Relaxed crystal structures

UCuP2 (I4/mmm), relaxed in r2SCAN:
{"group": "I4/mmm", "cell": {"a": 3.776, "c": 19.113}, "sites": [["U", "4e", 0, 0, 0.1105], ["Cu", "4d", 0, 0.5, 0.25], ["P", "4c", 0, 0.5, 0], ["P", "4e", 0, 0, 0.3265]]}
